Relaxed structures: Im-3m Li(110) on Fm-3m PrH2(111)

8 cells of Li(110) on 5 of PrH2(111), with [001] along [1-21]; the film is strained by −0.3% and −2.3% in the plane and +1.2% along its normal. The learned potential PET-MAD placed the film on the substrate, for up to three pairs of terminations. DFT then relaxed up to 6 Å on each side of the interface, with the rest of the substrate held and the rest of the film rigid, and the same atoms of each slab alone.

The interface (H40Li40Pr20), relaxed in r2SCAN+rVV10:
100
Lattice="0 6.787 0 -9.7962 -3.3935 0 0 0 38.4" pbc="T T F"
H -5.882 -1.132 7.59
H -7.841 2.262 7.59
H -3.923 2.262 7.59
H -0.004 2.262 7.59
H -1.963 5.655 7.59
Pr -7.84 -0.003 8.533
Pr -3.921 -0.003 8.533
Pr -5.88 3.391 8.533
Pr -1.962 3.391 8.533
Pr -0.003 6.784 8.533
H -7.846 -2.266 9.308
H -5.887 1.128 9.308
H -1.968 1.128 9.308
H -3.927 4.521 9.308
H -0.009 4.521 9.308
H -7.838 0.001 10.874
H -3.919 0.001 10.874
H -0.001 0.001 10.874
H -5.879 3.395 10.874
H -1.96 3.395 10.874
Pr -7.836 -2.263 11.755
Pr -5.877 1.13 11.755
Pr -1.959 1.13 11.755
Pr -3.918 4.524 11.755
Pr 0.001 4.524 11.755
H -5.878 -1.131 12.612
H -7.837 2.262 12.612
H -3.918 2.262 12.612
H 0 2.262 12.612
H -1.959 5.656 12.612
H -7.827 -2.268 14.163
H -9.783 1.13 14.161
H -5.87 1.131 14.161
H -1.949 1.131 14.161
H -3.908 4.524 14.162
Pr -9.781 -1.13 14.971
Pr -5.87 -1.129 14.97
Pr -7.826 2.257 14.987
Pr -3.911 2.263 14.971
Pr -1.943 5.657 14.97
H -9.785 -3.39 15.821
H -7.826 -0.012 15.824
H -3.909 -0.008 15.807
H -5.869 3.398 15.821
H -1.948 3.386 15.806
H -9.779 -1.135 17.401
H -5.885 -1.134 17.399
H -7.832 2.244 17.413
H -3.913 2.261 17.382
H -1.954 5.655 17.38
Pr -9.794 -3.388 18.178
Pr -7.831 -0.018 18.18
Pr -3.906 -0.012 18.16
Pr -5.874 3.398 18.179
Pr -1.966 3.383 18.158
H -1.972 1.125 18.933
H -3.896 4.517 18.926
H -7.833 -2.285 18.951
H -9.786 1.109 19.347
H -5.878 1.113 19.344
Li -2.339 1.043 20.747
Li -3.528 4.437 20.742
Li -7.829 -2.505 20.803
Li -5.124 2.034 20.941
Li -0.759 5.418 20.938
Li -5.746 -0.628 21.013
Li -7.842 1.42 21.035
Li -0.131 2.767 21.011
Li -2.976 -0.751 23.181
Li -2.851 2.65 23.175
Li -7.815 -0.675 23.305
Li -0.376 0.801 23.264
Li -5.451 4.203 23.266
Li -7.803 2.592 23.456
Li -0.494 4.305 23.549
Li -5.328 0.904 23.554
Li -7.802 -2.49 25.851
Li -5.353 -0.793 25.851
Li -7.802 0.904 25.851
Li -2.904 0.904 25.851
Li -5.353 2.6 25.851
Li -0.455 2.6 25.851
Li -2.904 4.297 25.851
Li -0.455 5.994 25.851
Li -7.805 -0.79 28.288
Li -2.907 -0.79 28.288
Li -5.356 0.907 28.288
Li -0.458 0.907 28.288
Li -7.805 2.604 28.288
Li -2.907 2.604 28.288
Li -5.356 4.301 28.288
Li -0.458 4.301 28.288
Li -7.812 -2.484 30.671
Li -5.363 -0.788 30.671
Li -7.812 0.909 30.671
Li -2.914 0.909 30.671
Li -5.363 2.606 30.671
Li -0.465 2.606 30.671
Li -2.914 4.303 30.671
Li -0.465 5.999 30.671

The strained slab of Im-3m Li(110) alone (Li40), relaxed in r2SCAN+rVV10:
40
Lattice="0 6.787 0 -9.7962 -3.3935 0 0 0 23.04" pbc="T T F"
Li -7.811 -2.497 6.703
Li -5.362 -0.8 6.703
Li -7.811 0.897 6.703
Li -2.913 0.897 6.703
Li -5.362 2.594 6.703
Li -0.464 2.594 6.703
Li -2.913 4.29 6.703
Li -0.464 5.987 6.703
Li -7.803 -0.802 9.085
Li -2.905 -0.802 9.085
Li -5.354 0.895 9.085
Li -0.456 0.895 9.085
Li -7.803 2.592 9.085
Li -2.905 2.592 9.085
Li -5.354 4.289 9.085
Li -0.456 4.288 9.085
Li -7.8 -2.503 11.517
Li -5.351 -0.806 11.517
Li -7.8 0.891 11.517
Li -2.902 0.891 11.517
Li -5.351 2.587 11.517
Li -0.453 2.587 11.517
Li -2.902 4.284 11.517
Li -0.453 5.981 11.517
Li -7.802 -0.803 13.954
Li -2.904 -0.803 13.954
Li -5.353 0.894 13.954
Li -0.455 0.894 13.954
Li -7.802 2.591 13.954
Li -2.904 2.591 13.954
Li -5.353 4.288 13.954
Li -0.455 4.288 13.954
Li -7.81 -2.497 16.337
Li -5.361 -0.801 16.337
Li -7.81 0.896 16.337
Li -2.912 0.896 16.337
Li -5.361 2.593 16.337
Li -0.463 2.593 16.337
Li -2.912 4.29 16.337
Li -0.463 5.986 16.337
